Relaxed structures from a DFT study of these cases:
- W on In's site near the interface of amorphous Al2O3 on amorphous In3GaZn2O8
- W on In's site with added H near the interface of amorphous Al2O3 on amorphous In3GaZn2O8

They can include metastable forms and reference structures, such as a clean host or a free molecule. Learned potentials proposed many of the starting structures, and made any amorphous part.

A periodic cell (Al52Ga10In29O158WZn20, charge +1), relaxed in r2SCAN:
270
Lattice="11 0 0 0 11 0 0 0 26.1985" pbc="T T T"
O 7.542 9.478 0.249
O 0.339 10.074 0.208
In 8.24 3.52 0.403
In 2.562 3.738 0.645
O 5.543 7.164 0.626
Zn 6.94 0.244 0.803
Zn 3.608 0.334 0.769
O 9.233 5.181 1.009
Ga 5.732 5.274 1.048
In 3.466 7.45 1.102
In 9.4 9.115 1.079
O 5.986 3.192 1.153
O 1.315 7.735 1.161
O 3.858 5.211 1.426
In 0.097 6.026 1.419
Zn 0.053 2.413 1.623
O 9.184 2.235 1.707
O 3.278 9.671 1.735
O 3.303 2.029 1.916
Zn 1.341 9.724 1.954
O 1.047 3.964 2.278
O 5.858 0.111 2.43
O 9.448 7.493 2.405
O 0.867 0.787 2.572
O 8.861 10.522 2.577
Zn 8.461 5.731 2.708
In 5.338 2.123 2.793
O 6.529 5.626 2.761
O 3.947 7.254 3.167
Zn 4.121 5.178 3.425
Ga 10.329 0.098 3.52
Ga 2.347 1.536 3.472
Zn 8.874 2.735 3.524
O 0.574 6.498 3.614
O 0.246 9.439 3.631
In 4.296 9.455 3.557
O 7.168 1.974 3.943
O 9.44 4.509 4.016
Ga 10.205 7.731 4.107
In 7.272 10.7 4.134
O 4.702 3.512 4.225
O 6.156 8.927 4.23
O 3.555 0.365 4.28
In 0.647 4.423 4.321
Zn 2.317 7.111 4.276
O 10.051 1.519 4.612
In 6.415 6.884 4.565
O 2.652 5.282 4.843
O 1.778 2.565 4.895
O 8.546 7.127 5.011
O 2.952 8.71 5.204
Zn 1.189 9.493 5.36
In 6.319 2.872 5.63
O 8.859 10.179 5.563
O 6.851 4.985 5.696
O 10.864 8.089 5.889
Zn 4.31 0.492 6.046
O 6.353 0.502 5.98
In 8.954 5.01 6.054
In 3.159 3.858 6.181
O 0.094 4.819 6.323
O 5.162 6.909 6.264
In 9.143 1.061 6.467
Zn 1.185 1.565 6.516
O 4.531 2.353 6.648
O 8.127 2.961 6.79
In 8.903 8.421 6.814
O 1.281 10.635 6.863
Zn 0.392 6.553 7.051
In 3.874 8.236 7.082
Zn 5.85 5.456 7.319
O 10.635 1.867 7.566
O 4.334 10.274 7.626
O 2.115 2.833 7.736
O 9.355 6.441 7.663
O 1.787 7.742 7.858
O 7.167 8.771 7.925
In 6.43 10.775 7.981
O 4.186 4.682 8.101
Ga 0.944 9.461 8.204
O 8.334 0.56 8.389
In 3.977 2.524 8.723
O 10.178 9.146 8.751
In 7.756 2.771 8.877
O 5.928 1.671 8.997
O 6.81 4.888 8.986
In 0.372 3.014 9.082
O 4.384 7.954 9.179
Zn 8.687 5.582 9.256
O 9.443 3.837 9.713
In 6.541 8.025 9.737
Zn 2.256 7.455 9.779
O 1.812 9.623 9.847
In 3.944 10.05 9.836
O 3.268 1.025 9.995
In 4.824 5.221 10.062
In 9.272 0.087 10.151
Ga 10.154 8.048 10.299
O 6.086 10.014 10.346
O 10.847 1.367 10.431
O 1.814 3.746 10.389
O 8.494 7.193 10.433
O 0.498 6.868 10.584
Zn 1.496 0.443 10.652
O 4.605 3.265 10.774
O 7.938 1.685 10.891
Zn 5.943 1.775 11.013
O 3.174 6.276 11.025
O 5.984 6.59 11.256
O 9.939 9.543 11.451
Ga 2.947 2.8 11.591
In 1.368 5.313 11.84
In 9.258 2.899 11.877
O 3.822 9.448 11.991
Zn 7.854 6.361 12.136
O 2.121 1.299 12.327
Zn 5.741 10.23 12.332
In 4.379 7.376 12.367
O 10.871 3.915 12.464
O 7.985 4.542 12.635
O 5.428 1.069 12.732
O 2.855 4.126 12.871
Ga 9.992 9.178 13.246
O 10.029 1.314 13.338
O 6.068 8.424 13.255
O 8.619 7.801 13.451
Ga 0.853 1.457 13.617
In 2.522 9.519 13.647
O 0.607 8.468 13.737
O 0.787 5.729 13.954
O 3.259 7.513 14.02
Ga 5.902 1.956 14.241
O 5.643 3.801 14.197
Al 10.96 4.223 14.184
Al 7.469 4.175 14.289
Zn 3.816 4.41 14.413
W 7.37 8.92 14.411
O 7.705 2.385 14.473
O 1.338 10.964 14.581
O 0.935 2.884 14.769
Al 0.732 7.139 14.923
O 9.351 9.924 14.863
O 6.502 10.468 14.912
O 9.453 4.448 15.079
In 9.179 1.145 15.283
O 7.255 5.635 15.366
O 3.073 9.395 15.721
O 10.143 7.268 15.83
O 3.999 5.744 15.879
Al 8.944 5.932 15.948
Al 3.614 7.633 15.875
O 5.278 1.575 15.993
O 5.503 7.666 16.004
O 1.87 6.891 16.218
O 2.996 3.524 16.303
Al 1.839 10.531 16.282
Al 5.729 5.883 16.375
O 7.97 8.572 16.391
Al 9.77 8.96 16.351
Al 6.191 0.146 16.539
Al 1.241 2.653 16.541
O 10.412 2.075 16.748
Al 2.347 5.209 16.706
O 7.915 0.423 16.882
O 2.068 1.148 16.888
O 0.287 9.727 16.928
Al 4.532 2.897 16.985
O 0.635 4.342 17.019
O 5.712 4.215 17.234
Al 9.803 3.636 17.388
Al 6.468 8.276 17.413
O 5.444 9.854 17.43
O 8.91 5.214 17.555
O 8.05 2.944 17.801
O 6.659 6.433 17.932
O 3.779 7.752 17.893
Al 7.26 4.514 18.098
O 2.564 10.27 18.225
Al 7.947 1.319 18.403
Al 4.041 9.393 18.371
O 4.184 2.062 18.471
O 2.522 5.317 18.46
Al 2.532 1.152 18.725
Al 0.816 9.654 18.681
O 1.425 2.606 18.795
Al 2.65 6.973 18.983
O 6.444 0.666 19.096
Al 1.089 4.402 19.119
O 10.206 3.539 19.188
O 1.287 8.04 19.189
O 6.828 8.59 19.172
O 10.106 9.136 19.237
O 9.319 0.959 19.434
O 0.027 5.8 19.461
O 0.764 0.24 19.563
Al 10.886 1.896 19.551
Al 7.194 6.868 19.669
O 7.488 4.778 19.86
Al 10.632 7.482 19.924
Al 5.057 1.591 19.974
Al 9.413 5.082 19.956
O 8.899 6.858 20.041
O 4.511 9.383 20.142
Al 6.359 10.014 20.257
Al 9.465 10.395 20.267
O 3.33 0.913 20.41
O 3.384 6.816 20.573
O 5.898 6.434 20.831
O 1.814 4.343 20.915
O 5.904 2.872 20.965
O 7.945 10.24 21.045
O 5.566 0.4 21.35
O 0.432 1.937 21.283
Al 6.122 4.681 21.303
Al 4.793 7.795 21.301
Al 0.935 0.221 21.482
O 2.057 9.851 21.545
Al 3.775 10.511 21.483
O 9.816 4.672 21.633
O 0.115 7.471 21.639
Al 2.916 5.527 21.666
O 10.392 10.425 21.743
O 6.151 8.808 21.941
Al 1.354 3.126 22.108
O 4.345 4.609 22.205
Al 6.494 1.707 22.303
Al 1.674 8.187 22.397
Al 0.079 5.789 22.534
O 3.601 8.305 22.593
Al 7.526 9.6 22.639
O 8.154 2.315 22.689
O 7.157 4.887 22.82
O 1.853 6.336 22.82
O 2.75 2.445 23.011
Al 8.796 4.124 22.977
O 0.613 4.075 23.345
O 3.973 10.945 23.285
O 1.006 0.451 23.431
Al 10.408 10.005 23.438
O 6.996 0.1 23.548
Al 4.13 3.431 23.515
O 8.937 8.913 23.47
O 5.569 2.41 23.684
O 9.777 5.899 23.776
Al 2.642 0.887 23.881
O 0.716 8.834 23.868
O 4.96 6.439 24.086
Al 6.512 5.77 24.236
Al 4.103 7.911 24.22
Al 8.539 1.535 24.262
Al 5.392 10.806 24.349
Al 9.199 7.392 24.425
O 9.814 0.334 24.567
O 9.321 3.367 24.604
O 5.348 9.102 24.82
O 7.508 7.121 24.851
Al 0.049 3.858 24.976
O 3.99 3.397 25.301
Al 0.519 0.61 25.356
O 2.778 8.047 25.353
O 2.338 0.623 25.557
O 7.442 1.789 25.649
Al 5.668 2.592 25.589
O 6.563 4.607 25.573
Al 0.985 8.415 25.627
O 5.172 0.768 25.83
O 10.228 7.779 25.799
Al 6.51 8.219 25.836
O 0.445 2.335 25.862
O 1.004 4.957 25.977

A periodic cell (Al52Ga10In29O158WZn20, charge +1), relaxed in r2SCAN:
270
Lattice="11 0 0 0 11 0 0 0 26.1985" pbc="T T T"
O 7.553 9.476 0.237
O 0.348 10.058 0.195
In 8.202 3.551 0.384
O 5.418 7.113 0.354
In 2.535 3.701 0.621
Zn 3.646 0.309 0.756
Zn 7.013 0.272 0.806
O 9.18 5.226 0.928
Ga 5.679 5.264 0.973
O 6 3.225 1.092
In 3.421 7.43 1.118
In 9.415 9.12 1.079
O 1.295 7.723 1.157
O 3.818 5.194 1.384
In 0.072 6.005 1.421
Zn 0.027 2.38 1.632
O 9.157 2.248 1.651
O 3.267 9.646 1.71
O 3.278 2.015 1.871
Zn 1.333 9.739 1.967
O 1.009 3.951 2.254
O 5.842 0.14 2.354
O 9.431 7.488 2.37
O 8.835 10.56 2.52
O 0.838 0.768 2.566
O 6.489 5.696 2.638
In 5.326 2.138 2.739
Zn 8.419 5.75 2.663
O 3.943 7.227 3.155
Zn 4.082 5.157 3.397
Ga 2.323 1.536 3.451
Zn 8.845 2.743 3.482
Ga 10.278 0.079 3.551
O 0.538 6.482 3.593
O 0.202 9.424 3.602
In 4.244 9.444 3.564
O 7.142 1.988 3.899
O 9.398 4.528 3.952
Ga 10.168 7.716 4.082
In 7.225 10.72 4.09
O 3.532 0.36 4.236
O 4.679 3.501 4.167
O 6.132 8.933 4.15
In 0.606 4.399 4.309
Zn 2.281 7.088 4.264
In 6.346 6.885 4.517
O 10.037 1.561 4.577
O 2.611 5.26 4.801
O 1.756 2.554 4.883
O 8.487 7.131 4.951
O 2.89 8.696 5.168
Zn 1.13 9.479 5.353
O 8.859 10.217 5.468
In 6.278 2.874 5.599
O 6.788 4.994 5.641
O 6.313 0.514 5.933
O 10.794 8.09 5.867
Zn 4.265 0.503 6.01
In 8.895 5.017 5.999
In 3.115 3.874 6.183
O 5.122 6.93 6.24
O 0.032 4.811 6.299
In 9.109 1.098 6.426
Zn 1.163 1.548 6.51
O 4.488 2.356 6.617
In 8.813 8.438 6.735
O 8.097 2.994 6.756
O 1.22 10.617 6.853
Zn 0.316 6.551 7.04
In 3.791 8.218 7.064
Zn 5.835 5.487 7.301
O 10.615 1.806 7.583
O 9.291 6.471 7.603
O 4.278 10.273 7.572
O 2.077 2.836 7.73
O 1.681 7.756 7.861
O 7.126 8.816 7.893
In 6.374 10.807 7.947
O 4.151 4.676 8.048
Ga 0.834 9.474 8.211
O 8.277 0.605 8.335
In 3.952 2.518 8.703
In 7.719 2.785 8.858
O 10.08 9.2 8.857
O 5.886 1.676 9.001
In 0.34 3.035 9.043
O 6.774 4.901 8.988
Zn 8.672 5.591 9.175
O 4.303 7.947 9.159
O 9.426 3.855 9.705
In 6.462 8.034 9.69
In 3.842 10.058 9.733
Zn 2.127 7.492 9.783
O 1.715 9.659 9.844
O 3.211 1.04 9.982
In 4.716 5.252 10.001
In 9.248 0.05 10.066
O 5.972 10.008 10.338
O 1.763 3.749 10.4
O 8.405 7.155 10.45
Ga 10.048 8.069 10.402
O 10.773 1.397 10.467
O 0.405 6.896 10.643
Zn 1.448 0.485 10.663
O 4.582 3.285 10.774
O 7.919 1.663 10.886
Zn 5.947 1.83 11.032
O 3.069 6.292 10.994
O 5.878 6.58 11.278
Ga 2.926 2.836 11.586
O 9.754 9.543 11.572
In 9.361 2.787 11.817
In 1.301 5.319 11.83
Zn 7.669 6.004 11.83
O 3.646 9.435 11.939
Zn 5.452 10.29 12.218
O 2.132 1.321 12.341
In 4.26 7.389 12.318
O 10.859 3.907 12.523
O 8.037 4.438 12.713
O 5.468 1.079 12.794
O 2.85 4.172 12.872
O 5.844 8.636 13.326
O 10.082 1.338 13.38
Ga 9.949 9.278 13.368
In 2.459 9.529 13.648
Ga 0.904 1.475 13.659
O 8.383 8.107 13.743
O 0.565 8.476 13.748
O 0.771 5.739 13.968
O 3.227 7.523 14.042
Al 0.008 4.209 14.229
Ga 5.936 1.891 14.338
O 5.629 3.757 14.29
Al 7.415 4.118 14.315
Zn 3.799 4.371 14.432
O 7.722 2.373 14.592
O 1.389 10.992 14.64
W 6.984 8.752 14.726
O 1.018 2.898 14.819
Al 0.728 7.148 14.92
O 9.521 10.075 14.964
O 6.702 10.471 15.011
In 9.273 1.17 15.336
O 9.622 4.409 15.326
O 7.329 5.611 15.377
O 3.125 9.396 15.736
O 10.159 7.308 15.824
O 5.784 7.742 15.843
O 4.1 5.853 15.913
Al 3.511 7.635 15.872
Al 9.009 5.959 16.005
O 5.321 1.523 16.078
O 1.869 6.874 16.227
O 3.091 3.583 16.3
Al 1.898 10.539 16.328
Al 5.801 5.813 16.396
Al 9.808 9.02 16.367
Al 1.321 2.651 16.594
O 8.036 8.533 16.558
O 10.526 2.077 16.815
Al 2.409 5.233 16.762
Al 6.304 0.29 16.932
O 8.095 0.375 16.944
O 2.175 1.159 16.915
Al 4.572 2.874 17.029
O 0.368 9.697 16.979
O 0.753 4.364 17.079
O 5.78 4.181 17.243
Al 9.902 3.718 17.277
O 5.562 9.791 17.471
O 8.186 2.993 17.646
O 8.957 5.298 17.63
Al 6.576 8.258 17.576
O 6.625 6.434 17.928
O 3.896 7.738 17.855
Al 7.344 4.476 18.08
O 2.629 10.252 18.227
Al 8.104 1.423 18.359
Al 4.112 9.389 18.384
O 4.127 2.139 18.535
O 2.629 5.343 18.51
O 6.417 1.004 18.689
Al 0.904 9.621 18.721
Al 2.558 1.143 18.777
O 1.47 2.612 18.806
O 10.235 3.544 19.139
Al 1.161 4.406 19.113
Al 2.832 6.979 19.085
O 1.42 8.011 19.245
O 6.861 8.482 19.298
O 10.198 9.111 19.273
O 0.81 0.258 19.531
O 9.33 0.962 19.501
Al 10.909 1.909 19.511
O 0.101 5.793 19.46
Al 7.246 6.757 19.724
O 7.533 4.736 19.831
Al 5.109 1.556 19.925
Al 9.488 5.06 19.917
Al 10.697 7.457 19.934
O 8.955 6.821 20.044
O 4.53 9.391 20.123
Al 9.46 10.353 20.266
O 3.397 0.828 20.433
Al 6.306 9.718 20.488
O 3.525 6.754 20.699
O 5.944 2.835 20.946
O 1.834 4.309 20.92
O 6.002 6.332 20.91
O 7.968 10.065 21.04
O 5.804 0.375 21.163
O 0.414 1.935 21.259
Al 6.182 4.584 21.303
Al 0.901 0.225 21.458
O 1.946 9.797 21.471
Al 3.671 10.319 21.453
O 9.86 4.65 21.609
Al 2.925 5.451 21.701
O 0.118 7.442 21.658
Al 4.917 7.455 21.796
O 10.358 10.448 21.75
Al 1.333 3.102 22.104
O 6.174 8.744 22.056
Al 6.58 1.65 22.247
O 4.365 4.542 22.241
Al 1.653 8.17 22.404
Al 0.091 5.772 22.536
O 3.556 8.455 22.608
O 8.207 2.312 22.672
Al 7.599 9.573 22.696
O 7.192 4.845 22.809
O 1.879 6.324 22.823
O 2.722 2.39 22.978
Al 8.845 4.133 22.976
O 4.026 10.962 23.173
O 0.626 4.069 23.347
O 1.013 0.407 23.389
Al 10.454 10.024 23.446
O 7.038 0.087 23.509
Al 4.135 3.307 23.473
O 8.998 8.907 23.511
O 5.578 2.297 23.629
O 5.073 6.711 23.561
O 9.754 5.876 23.75
Al 2.654 0.823 23.825
O 0.735 8.823 23.873
Al 6.49 5.816 24.131
Al 4.091 8.044 24.242
Al 8.599 1.573 24.261
Al 5.419 10.889 24.3
Al 9.205 7.368 24.437
O 9.852 0.355 24.576
O 9.355 3.357 24.603
O 7.481 7.146 24.794
O 5.347 9.185 24.82
Al 0.075 3.838 24.985
O 3.981 3.364 25.245
O 2.769 7.995 25.344
Al 0.559 0.593 25.373
O 6.434 4.641 25.447
O 2.377 0.536 25.5
Al 5.667 2.59 25.546
O 7.449 1.812 25.605
Al 0.977 8.394 25.635
O 5.177 0.793 25.802
O 10.231 7.756 25.796
Al 6.507 8.257 25.807
O 0.523 2.323 25.86
O 0.998 4.965 25.965

A periodic cell (Al52Ga10In29O158WZn20, charge +2, net moment 1 μB), relaxed in r2SCAN:
270
Lattice="11 0 0 0 11 0 0 0 26.1985" pbc="T T T"
O 7.543 9.472 0.248
O 0.337 10.062 0.215
In 8.242 3.516 0.401
In 2.555 3.74 0.64
O 5.544 7.149 0.618
Zn 6.941 0.234 0.814
Zn 3.601 0.33 0.774
O 9.23 5.179 1.008
Ga 5.729 5.261 1.046
In 3.475 7.448 1.107
In 9.403 9.115 1.07
O 5.979 3.189 1.156
O 1.328 7.728 1.172
O 3.852 5.211 1.423
In 0.091 6.03 1.413
Zn 0.051 2.433 1.624
O 9.186 2.232 1.708
O 3.272 9.666 1.739
O 3.291 2.031 1.914
Zn 1.337 9.71 1.962
O 1.043 3.982 2.283
O 5.843 0.107 2.434
O 9.442 7.498 2.4
O 0.859 0.792 2.559
O 8.846 10.524 2.567
Zn 8.454 5.741 2.7
In 5.322 2.12 2.787
O 6.524 5.621 2.755
O 3.957 7.255 3.18
Zn 4.094 5.173 3.413
Ga 10.319 0.11 3.494
Ga 2.33 1.54 3.465
Zn 8.865 2.743 3.518
O 0.557 6.514 3.628
O 0.231 9.448 3.635
In 4.284 9.464 3.561
O 7.157 1.979 3.929
O 9.432 4.516 4.012
Ga 10.187 7.748 4.103
In 7.261 10.706 4.125
O 4.678 3.512 4.222
O 6.138 8.941 4.247
O 3.535 0.369 4.277
In 0.629 4.439 4.326
Zn 2.304 7.121 4.264
In 6.376 6.889 4.533
O 10.041 1.519 4.603
O 2.634 5.291 4.835
O 1.759 2.568 4.891
O 8.517 7.133 4.99
O 2.921 8.716 5.21
Zn 1.16 9.501 5.373
In 6.311 2.882 5.611
O 8.832 10.184 5.561
O 6.829 4.993 5.672
O 10.819 8.113 5.906
Zn 4.316 0.495 6.026
O 6.355 0.522 5.982
In 8.932 5.032 6.036
In 3.16 3.846 6.138
O 0.069 4.835 6.337
O 5.155 6.929 6.261
In 9.13 1.068 6.448
Zn 1.163 1.567 6.507
O 4.527 2.353 6.633
O 8.127 2.983 6.755
In 8.837 8.421 6.78
O 1.202 10.641 6.881
Zn 0.356 6.575 7.052
In 3.843 8.23 7.078
Zn 5.85 5.473 7.296
O 10.611 1.901 7.553
O 9.314 6.475 7.646
O 4.322 10.274 7.594
O 2.112 2.849 7.718
O 1.731 7.768 7.886
O 7.154 8.796 7.945
In 6.419 10.8 7.986
O 4.178 4.692 8.064
Ga 0.866 9.476 8.232
O 8.324 0.596 8.375
In 3.984 2.547 8.695
In 7.759 2.808 8.826
O 10.133 9.213 8.907
O 5.935 1.718 8.978
In 0.39 3.067 9.025
O 6.813 4.898 8.96
O 4.368 7.959 9.175
Zn 8.644 5.68 9.254
O 9.457 3.925 9.672
Zn 2.173 7.497 9.806
In 6.524 8.083 9.765
In 3.893 10.065 9.761
O 3.272 1.048 9.942
O 1.766 9.668 9.85
In 4.784 5.264 10.001
In 9.331 0.105 10.097
O 6.023 10.079 10.3
O 10.861 1.434 10.408
O 1.781 3.804 10.4
O 8.462 7.242 10.504
Ga 10.112 8.137 10.505
Zn 1.519 0.522 10.63
O 0.443 6.916 10.669
O 4.599 3.311 10.756
O 7.968 1.732 10.859
Zn 5.961 1.81 10.971
O 3.127 6.29 10.996
O 5.958 6.572 11.207
Ga 2.963 2.886 11.586
O 9.803 9.639 11.605
In 9.257 3.058 11.69
In 1.336 5.328 11.848
O 3.696 9.47 11.902
Zn 7.76 6.377 12.162
O 2.197 1.36 12.305
In 4.354 7.421 12.277
Zn 5.565 10.297 12.292
O 10.936 3.665 12.551
O 8.033 4.559 12.642
O 5.472 1.125 12.706
O 2.85 4.175 12.911
O 5.95 8.593 13.065
O 10.236 0.879 13.364
Ga 10.364 9.955 13.37
Ga 0.976 1.525 13.622
In 2.575 9.5 13.643
O 8.265 7.584 13.707
O 0.614 8.588 13.715
O 0.624 5.769 13.839
O 3.288 7.478 13.985
Ga 5.997 1.95 14.224
O 5.736 3.784 14.238
Al 10.943 4.211 14.215
Al 7.583 4.154 14.314
O 7.826 2.334 14.429
Zn 3.906 4.405 14.406
W 7.012 8.466 14.648
O 1.458 10.988 14.574
O 0.911 2.877 14.831
Al 0.681 7.18 14.826
O 9.399 9.955 14.935
O 6.595 10.28 14.853
O 9.428 4.442 15.095
In 9.22 1.065 15.353
O 7.262 5.613 15.407
O 3.121 9.35 15.716
O 10.17 7.245 15.814
Al 3.548 7.58 15.829
O 5.337 1.488 15.945
O 4.068 5.77 15.899
O 5.681 7.673 15.871
Al 8.953 5.95 15.984
O 1.857 6.816 16.094
O 3.045 3.512 16.281
Al 9.769 8.928 16.325
Al 1.885 10.495 16.291
Al 6.243 0.025 16.438
Al 5.763 5.788 16.43
Al 1.254 2.622 16.606
O 8.026 8.425 16.557
Al 2.342 5.172 16.688
O 10.425 2.043 16.788
O 7.908 0.368 16.905
O 2.107 1.118 16.885
O 0.322 9.684 16.917
Al 4.56 2.806 16.962
O 0.64 4.327 17.005
O 5.738 4.134 17.247
Al 9.805 3.605 17.414
O 5.516 9.769 17.42
O 8.888 5.176 17.571
Al 6.554 8.232 17.556
O 8.066 2.879 17.836
O 3.832 7.712 17.816
O 6.582 6.408 17.972
Al 7.271 4.429 18.141
O 2.606 10.223 18.197
Al 7.937 1.247 18.431
O 2.537 5.304 18.432
Al 4.086 9.357 18.358
O 4.213 1.989 18.456
Al 2.545 1.103 18.733
O 1.444 2.591 18.745
Al 0.84 9.618 18.67
Al 2.708 6.95 18.966
Al 1.118 4.383 19.129
O 6.458 0.597 19.157
O 10.224 3.51 19.198
O 1.332 8.001 19.159
O 6.855 8.532 19.279
O 10.147 9.108 19.258
O 9.342 0.902 19.429
O 0.821 0.227 19.526
Al 10.899 1.857 19.53
O 0.048 5.769 19.458
Al 7.212 6.792 19.74
O 7.495 4.762 19.88
Al 10.665 7.452 19.922
Al 5.066 1.542 19.988
Al 9.442 5.054 19.972
O 8.927 6.821 20.044
O 4.525 9.346 20.136
Al 6.368 9.984 20.323
Al 9.466 10.349 20.286
O 3.34 0.879 20.414
O 3.428 6.779 20.555
O 1.843 4.309 20.9
O 5.916 6.393 20.892
O 5.913 2.835 20.968
O 7.96 10.226 21.091
O 0.46 1.913 21.254
Al 6.107 4.635 21.348
Al 4.815 7.765 21.328
O 5.555 0.365 21.387
Al 0.958 0.2 21.47
O 2.064 9.821 21.534
Al 3.78 10.473 21.499
O 9.83 4.644 21.645
O 0.136 7.445 21.635
Al 2.934 5.502 21.66
O 10.419 10.403 21.736
O 6.158 8.797 21.97
Al 1.365 3.101 22.104
O 4.349 4.571 22.211
Al 6.498 1.674 22.321
Al 1.682 8.167 22.403
Al 0.094 5.769 22.547
O 3.607 8.289 22.59
O 8.159 2.285 22.695
Al 7.539 9.58 22.683
O 7.168 4.852 22.836
O 1.873 6.312 22.809
O 2.752 2.413 23.011
Al 8.8 4.084 22.98
O 0.63 4.056 23.34
O 3.964 10.913 23.302
O 1.004 0.426 23.424
Al 10.438 10.005 23.44
Al 4.126 3.4 23.526
O 8.965 8.903 23.487
O 7.002 0.085 23.574
O 5.57 2.386 23.692
O 9.803 5.886 23.788
Al 2.635 0.86 23.888
O 0.731 8.814 23.871
O 4.978 6.432 24.057
Al 6.525 5.759 24.24
Al 4.112 7.897 24.222
Al 8.536 1.51 24.274
Al 9.22 7.377 24.435
Al 5.388 10.792 24.365
O 9.822 0.324 24.577
O 9.327 3.35 24.605
O 7.522 7.112 24.85
O 5.354 9.087 24.825
Al 0.052 3.855 24.971
O 3.988 3.384 25.306
Al 0.515 0.606 25.377
O 2.786 8.028 25.355
O 2.33 0.606 25.562
Al 5.667 2.579 25.597
O 6.564 4.598 25.577
Al 0.997 8.402 25.633
O 7.441 1.78 25.66
O 5.168 0.758 25.842
O 10.244 7.759 25.813
Al 6.519 8.206 25.837
O 0.453 2.336 25.866
O 1.002 4.958 25.972
